Relaxed surfaces of SbTaN2 (R-3m)

Miller indices refer to the conventional cell with roughly a = 3.2 Å, c = 20.0 Å. A slab's termination, or an adsorbate's site, needn't be the most stable one. Unless it was free, the lattice is the bulk crystal's, which may come from another functional.

A (0001) slab (4 N, 2 Sb and 2 Ta atoms), relaxed in RPBE with the first 3 atoms held:
8
Lattice="3.1937 0 0 -1.5969 2.7658 0 0 0 26.3026" pbc="T T F"
Ta 1.597 0.922 10.893
N 0 1.844 11.967
Sb 0 1.844 14.335
Sb 0 0 7.538
N 0 0 9.753
N 0 1.844 16.474
Ta 0 0 17.716
N 1.597 0.922 18.583

A (0001) slab (4 N, 2 Sb and 2 Ta atoms), relaxed in RPBE with the first 4 atoms held:
8
Lattice="3.1937 0 0 -1.5969 2.7658 0 0 0 26.3026" pbc="T T F"
Sb 0 0 6.288
N 0 0 8.503
Ta 1.597 0.922 9.643
N 0 1.844 10.717
Sb 0 1.844 13.558
N 0 1.844 15.669
Ta 0 0 16.917
N 1.597 0.922 17.781

A (0001) slab (4 N, 2 Sb and 2 Ta atoms), relaxed in RPBE with the first 4 atoms held:
8
Lattice="3.1937 0 0 -1.5969 2.7658 0 0 0 26.3026" pbc="T T F"
N 1.597 0.922 6.47
Ta 0 0 7.337
N 0 1.844 8.578
Sb 0 1.844 10.717
N 0 1.844 15.004
Ta 1.597 0.922 15.887
N 0 0 17.124
Sb 0 0 19.231

A (0001) slab with CO2H added as an adsorbate (1 C, 1 H, 16 N, 2 O, 8 Sb and 8 Ta atoms), relaxed in RPBE with the first 16 atoms held:
36
Lattice="6.3874 0 0 -3.1937 5.5317 0 0 0 26.3026" pbc="T T F"
Sb 0 0 6.288
Sb 3.194 0 6.288
Sb -1.597 2.766 6.288
Sb 1.597 2.766 6.288
N 0 0 8.503
N 3.194 0 8.503
N -1.597 2.766 8.503
N 1.597 2.766 8.503
Ta 1.597 0.922 9.643
Ta 4.791 0.922 9.643
Ta 0 3.688 9.643
Ta 3.194 3.688 9.643
N 0 1.844 10.717
N 3.194 1.844 10.717
N -1.597 4.61 10.717
N 1.597 4.61 10.717
Sb 0.009 1.842 12.992
Sb 1.619 4.602 13.29
Sb 3.239 1.865 13.443
Sb -1.584 4.571 13.442
N 1.625 4.604 15.463
N -0.094 1.908 15.585
N 3.198 1.909 15.586
N -1.641 4.585 15.586
Ta -0.061 0.117 16.524
Ta 1.473 2.76 16.543
Ta 3.107 0.059 16.778
Ta -1.579 2.765 17
N 4.766 0.866 17.633
N 1.548 0.962 17.592
N 0.041 3.749 17.634
N 3.039 3.792 17.756
C 3.353 3.621 19.083
O 4.41 2.993 19.335
H 1.823 4.558 19.683
O 2.592 4.092 20.069

A (0001) slab (16 N, 8 Sb and 8 Ta atoms), relaxed in RPBE with the first 16 atoms held:
32
Lattice="6.3874 0 0 -3.1937 5.5317 0 0 0 26.3026" pbc="T T F"
Sb 0 0 6.288
Sb 3.194 0 6.288
Sb -1.597 2.766 6.288
Sb 1.597 2.766 6.288
N 0 0 8.503
N 3.194 0 8.503
N -1.597 2.766 8.503
N 1.597 2.766 8.503
Ta 1.597 0.922 9.643
Ta 4.791 0.922 9.643
Ta 0 3.688 9.643
Ta 3.194 3.688 9.643
N 0 1.844 10.717
N 3.194 1.844 10.717
N -1.597 4.61 10.717
N 1.597 4.61 10.717
Sb -0.056 1.884 13.587
Sb 3.138 1.882 13.587
Sb 1.543 4.649 13.588
Sb -1.651 4.651 13.587
N -0.059 1.886 15.696
N 3.135 1.884 15.696
N -1.654 4.653 15.696
N 1.54 4.651 15.696
Ta 3.134 0.042 16.943
Ta 6.33 0.04 16.943
Ta 1.54 2.807 16.943
Ta 4.735 2.806 16.944
N 1.54 0.963 17.808
N 4.733 0.963 17.807
N -0.057 3.729 17.807
N 3.137 3.729 17.807

A (0001) slab with CO2H added as an adsorbate (1 C, 1 H, 16 N, 2 O, 8 Sb and 8 Ta atoms), relaxed in RPBE with the first 16 atoms held:
36
Lattice="6.3874 0 0 -3.1937 5.5317 0 0 0 26.3026" pbc="T T F"
N 1.597 0.922 6.47
N 4.791 0.922 6.47
N 0 3.688 6.47
N 3.194 3.688 6.47
Ta 0 0 7.337
Ta 3.194 0 7.337
Ta -1.597 2.766 7.337
Ta 1.597 2.766 7.337
N 0 1.844 8.578
N 3.194 1.844 8.578
N -1.597 4.61 8.578
N 1.597 4.61 8.578
Sb 0 1.844 10.717
Sb 3.194 1.844 10.717
Sb -1.597 4.61 10.717
Sb 1.597 4.61 10.717
N 1.665 0.806 14.533
N 4.832 0.787 14.535
N 0.069 3.572 14.527
N 3.232 3.558 14.535
Ta 1.652 2.635 15.425
Ta -1.517 2.655 15.42
Ta 0.048 5.411 15.425
Ta 3.252 5.41 15.433
N 0.04 1.723 16.618
N -1.546 4.473 16.615
N 3.238 1.714 16.685
N 1.664 4.494 16.692
Sb 3.248 1.72 18.781
Sb 0.013 1.778 18.79
Sb -1.513 4.427 18.789
Sb 1.678 4.504 18.79
O -0.257 2.08 21.278
O -1.37 4.081 21.272
C -0.82 3.078 21.825
H -0.834 3.074 22.94

A (0001) slab (16 N, 8 Sb and 8 Ta atoms), relaxed in RPBE with the first 16 atoms held:
32
Lattice="6.3874 0 0 -3.1937 5.5317 0 0 0 26.3026" pbc="T T F"
N 1.597 0.922 6.47
N 4.791 0.922 6.47
N 0 3.688 6.47
N 3.194 3.688 6.47
Ta 0 0 7.337
Ta 3.194 0 7.337
Ta -1.597 2.766 7.337
Ta 1.597 2.766 7.337
N 0 1.844 8.578
N 3.194 1.844 8.578
N -1.597 4.61 8.578
N 1.597 4.61 8.578
Sb 0 1.844 10.717
Sb 3.194 1.844 10.717
Sb -1.597 4.61 10.717
Sb 1.597 4.61 10.717
N 1.411 1.074 15.041
N 4.605 1.074 15.042
N -0.187 3.839 15.041
N 3.008 3.84 15.042
Ta 6.197 0.149 15.92
Ta 3.006 0.154 15.923
Ta 1.413 2.914 15.923
Ta 4.611 2.92 15.92
N -0.187 1.999 17.162
N 3.003 1.993 17.162
N -1.781 4.76 17.162
N 1.414 4.763 17.162
Sb -0.186 1.998 19.268
Sb 3.007 1.997 19.269
Sb -1.782 4.762 19.267
Sb 1.413 4.764 19.269
